Relaxed structures: Fm-3m LiI(110) on P63/m Ba4Ta2O9(10-10)

4 cells of LiI(110) on 1 of Ba4Ta2O9(10-10), with [001] along [1-210]; the film is strained by +1.7% and −2.8% in the plane and +0.3% along its normal. The learned potential PET-MAD placed the film on the substrate, for up to three pairs of terminations. DFT then relaxed up to 6 Å on each side of the interface, with the rest of the substrate held and the rest of the film rigid, and the same atoms of each slab alone.

The interface (32 Ba, 36 I, 36 Li, 72 O and 16 Ta atoms), relaxed in r2SCAN+rVV10:
192
Lattice="6.0694 0 0 0 16.4172 0 0 0 56" pbc="T T F"
O 5.56 9.933 7.316
Ba 3.077 10.426 7.32
Ba 3.089 14.191 7.319
O 5.569 14.692 7.322
O 1.23 12.307 7.945
O 4.557 12.311 8.386
Ta 0.007 10.805 8.864
Ta 0.015 13.809 8.867
O 1.645 9.925 9.323
O 1.654 14.685 9.327
O 4.831 10.023 10.077
O 4.841 14.597 10.08
O 0.296 12.307 10.437
Ba 3.052 8.214 10.725
Ba 3.039 12.316 10.705
Ba 3.061 16.407 10.717
Ba 3.114 4.103 11.067
O 5.847 4.1 11.055
O 1.495 1.842 11.426
O 1.492 6.356 11.425
O 4.533 1.688 11.924
O 4.531 6.513 11.925
Ta 0.064 2.595 12.388
Ta 0.062 5.605 12.39
Ba 6.059 10.38 12.401
Ba 6.061 14.256 12.403
O 2.642 9.966 12.531
O 2.644 14.663 12.531
O 1.482 4.101 13.076
O 4.198 12.313 13.175
O 4.834 4.1 13.425
O 1.576 12.313 13.678
O 0.415 1.774 14.076
O 0.415 6.435 14.076
Ba 3.035 2.171 14.185
Ba 3.035 6.038 14.185
Ta 3.035 10.827 14.185
Ta 3.035 13.799 14.185
O 4.665 9.983 14.647
O 4.665 14.643 14.647
O 1.82 9.983 15.366
O 1.82 14.643 15.366
O 3.325 12.313 15.703
Ba 0 0 15.938
Ba 0 4.104 15.938
Ba 0 8.209 15.938
Ba 0 12.313 15.938
O 2.745 4.104 16.172
O 4.249 1.774 16.509
O 4.249 6.435 16.509
O 1.405 1.774 17.228
O 1.405 6.435 17.228
Ta 3.035 2.618 17.69
Ta 3.035 5.59 17.69
Ba 3.035 10.379 17.69
Ba 3.035 14.246 17.69
O 5.654 9.983 17.799
O 5.654 14.643 17.799
O 4.494 4.104 18.197
O 1.169 12.313 18.432
O 1.866 4.104 18.7
O 4.61 12.313 18.934
O 3.45 1.774 19.332
O 3.45 6.435 19.332
Ba 0 2.171 19.442
Ba 0 6.038 19.442
Ta 0 10.827 19.442
Ta 0 13.799 19.442
O 1.63 9.983 19.903
O 1.63 14.643 19.903
O 4.855 9.983 20.623
O 4.855 14.643 20.623
O 0.29 12.313 20.959
Ba 3.035 0 21.194
Ba 3.035 4.104 21.194
Ba 3.035 8.209 21.194
Ba 3.035 12.313 21.194
O 5.779 4.104 21.429
O 1.214 1.774 21.765
O 1.214 6.435 21.765
O 4.439 1.774 22.485
O 4.439 6.435 22.485
Ta 0 2.618 22.946
Ta 0 5.59 22.946
Ba 0 10.379 22.946
Ba 0 14.246 22.946
O 2.619 9.983 23.056
O 2.619 14.643 23.056
O 1.45 4.107 23.502
O 4.244 12.312 23.677
O 4.893 4.106 23.959
O 1.551 12.314 24.079
O 0.382 1.748 24.594
O 0.382 6.461 24.596
Ba 3.046 2.125 24.709
Ba 3.047 6.085 24.693
Ta 2.991 10.82 24.732
Ta 2.99 13.809 24.732
O 4.587 9.889 25.174
O 4.589 14.734 25.175
O 1.575 10.085 25.735
O 1.575 14.545 25.734
O 3.324 12.314 26.066
Ba 6.038 12.316 26.163
Ba 0.026 4.08 26.357
Ba 0.006 8.278 26.418
Ba 0 16.351 26.425
O 2.883 4.132 26.639
O 4.399 1.825 27.131
O 4.417 6.412 27.217
O 1.477 1.775 27.507
O 1.477 6.454 27.544
Ta 3.013 5.573 28.145
Ta 3.031 2.584 28.188
O 4.417 4.068 28.831
O 1.776 4.071 29.014
Ba 6 6.04 29.633
Ba 6.02 2.13 29.654
O 3.279 1.75 29.859
O 3.229 6.243 29.935
Li 2.965 4.303 30.579
I 0.413 12.295 31.352
Li 3.073 0.852 31.467
Li 3.038 7.266 31.476
I 0.511 8.357 31.881
I 0.521 16.233 31.9
Li 3.832 12.298 32.167
I 0.635 4.1 32.279
Li 0.525 10.456 33.777
Li 0.534 14.136 33.784
I 3.598 2.008 33.947
I 3.531 10.252 33.891
I 3.536 14.346 33.893
I 3.582 6.18 33.979
Li 0.476 1.902 34.13
Li 0.461 6.281 34.134
Li 3.534 4.086 36.029
Li 3.561 8.201 36.04
I 0.508 12.3 35.989
Li 3.541 12.3 35.998
Li 3.566 16.412 36.029
I 0.524 4.092 36.148
I 0.528 8.253 36.087
I 0.531 16.352 36.089
Li 0.523 2.041 38.175
I 3.558 2.041 38.175
Li 0.523 6.145 38.175
I 3.558 6.145 38.175
Li 0.523 10.25 38.175
I 3.558 10.25 38.175
Li 0.523 14.354 38.175
I 3.558 14.354 38.175
I 0.523 4.093 40.293
Li 3.558 4.093 40.293
I 0.523 8.197 40.293
Li 3.558 8.197 40.293
I 0.523 12.302 40.293
Li 3.558 12.302 40.293
I 0.523 16.406 40.293
Li 3.558 16.406 40.293
Li 0.523 2.041 42.411
I 3.558 2.041 42.411
Li 0.523 6.145 42.411
I 3.558 6.145 42.411
Li 0.523 10.25 42.411
I 3.558 10.25 42.411
Li 0.523 14.354 42.411
I 3.558 14.354 42.411
Li 3.548 4.096 44.435
Li 3.548 8.2 44.435
Li 3.548 12.305 44.435
Li 3.548 16.409 44.435
I 0.523 4.091 44.511
I 0.523 8.195 44.511
I 0.523 12.3 44.511
I 0.523 16.404 44.511
I 3.558 2.043 46.536
I 3.558 6.147 46.536
I 3.558 10.251 46.536
I 3.558 14.356 46.536
Li 0.532 2.048 46.779
Li 0.532 6.152 46.779
Li 0.532 10.257 46.779
Li 0.532 14.361 46.779
Li 3.557 4.095 48.352
Li 3.557 8.199 48.352
Li 3.557 12.303 48.352
Li 3.557 16.408 48.352
I 0.52 4.096 48.743
I 0.52 8.2 48.743
I 0.52 12.305 48.743
I 0.52 16.409 48.743

The strained slab of Fm-3m LiI(110) alone (36 I and 36 Li atoms), relaxed in r2SCAN+rVV10:
72
Lattice="6.0694 0 0 0 16.4172 0 0 0 30.24" pbc="T T F"
I 0.539 0.015 6.658
I 0.51 4.106 6.662
I 0.523 8.218 6.657
I 0.505 12.327 6.665
Li 3.828 0.007 7.081
Li 3.287 4.105 7.082
Li 3.303 8.213 7.085
Li 3.26 12.317 7.09
Li 0.502 2.062 8.635
Li 0.507 6.162 8.611
Li 0.499 10.265 8.628
Li 0.529 14.394 8.611
I 3.559 2.059 8.874
I 3.567 6.162 8.873
I 3.565 10.26 8.875
I 3.566 14.373 8.879
I 0.519 -0.001 10.915
I 0.528 4.094 10.918
I 0.521 8.201 10.921
I 0.531 12.304 10.925
Li 3.546 4.097 10.995
Li 3.534 8.209 11.009
Li 3.564 12.306 10.994
Li 3.532 16.407 11.004
Li 0.525 2.041 13.015
I 3.559 2.041 13.015
Li 0.525 6.145 13.015
I 3.559 6.145 13.015
Li 0.525 10.249 13.015
I 3.559 10.249 13.015
Li 0.525 14.354 13.015
I 3.559 14.354 13.015
I 0.525 4.093 15.133
Li 3.559 4.093 15.133
I 0.525 8.197 15.133
Li 3.559 8.197 15.133
I 0.525 12.302 15.133
Li 3.559 12.302 15.133
I 0.525 16.406 15.133
Li 3.559 16.406 15.133
Li 0.525 2.041 17.251
I 3.559 2.041 17.251
Li 0.525 6.145 17.251
I 3.559 6.145 17.251
Li 0.525 10.249 17.251
I 3.559 10.249 17.251
Li 0.525 14.354 17.251
I 3.559 14.354 17.251
Li 3.55 4.096 19.275
Li 3.55 8.2 19.275
Li 3.55 12.305 19.275
Li 3.55 16.409 19.275
I 0.525 4.091 19.352
I 0.525 8.195 19.352
I 0.525 12.3 19.352
I 0.525 16.404 19.352
I 3.56 2.042 21.377
I 3.56 6.147 21.377
I 3.56 10.251 21.377
I 3.56 14.355 21.377
Li 0.534 2.048 21.619
Li 0.534 6.152 21.619
Li 0.534 10.257 21.619
Li 0.534 14.361 21.619
Li 3.559 4.095 23.193
Li 3.559 8.199 23.193
Li 3.559 12.303 23.193
Li 3.559 16.408 23.193
I 0.521 4.096 23.583
I 0.521 8.2 23.583
I 0.521 12.305 23.583
I 0.521 16.409 23.583
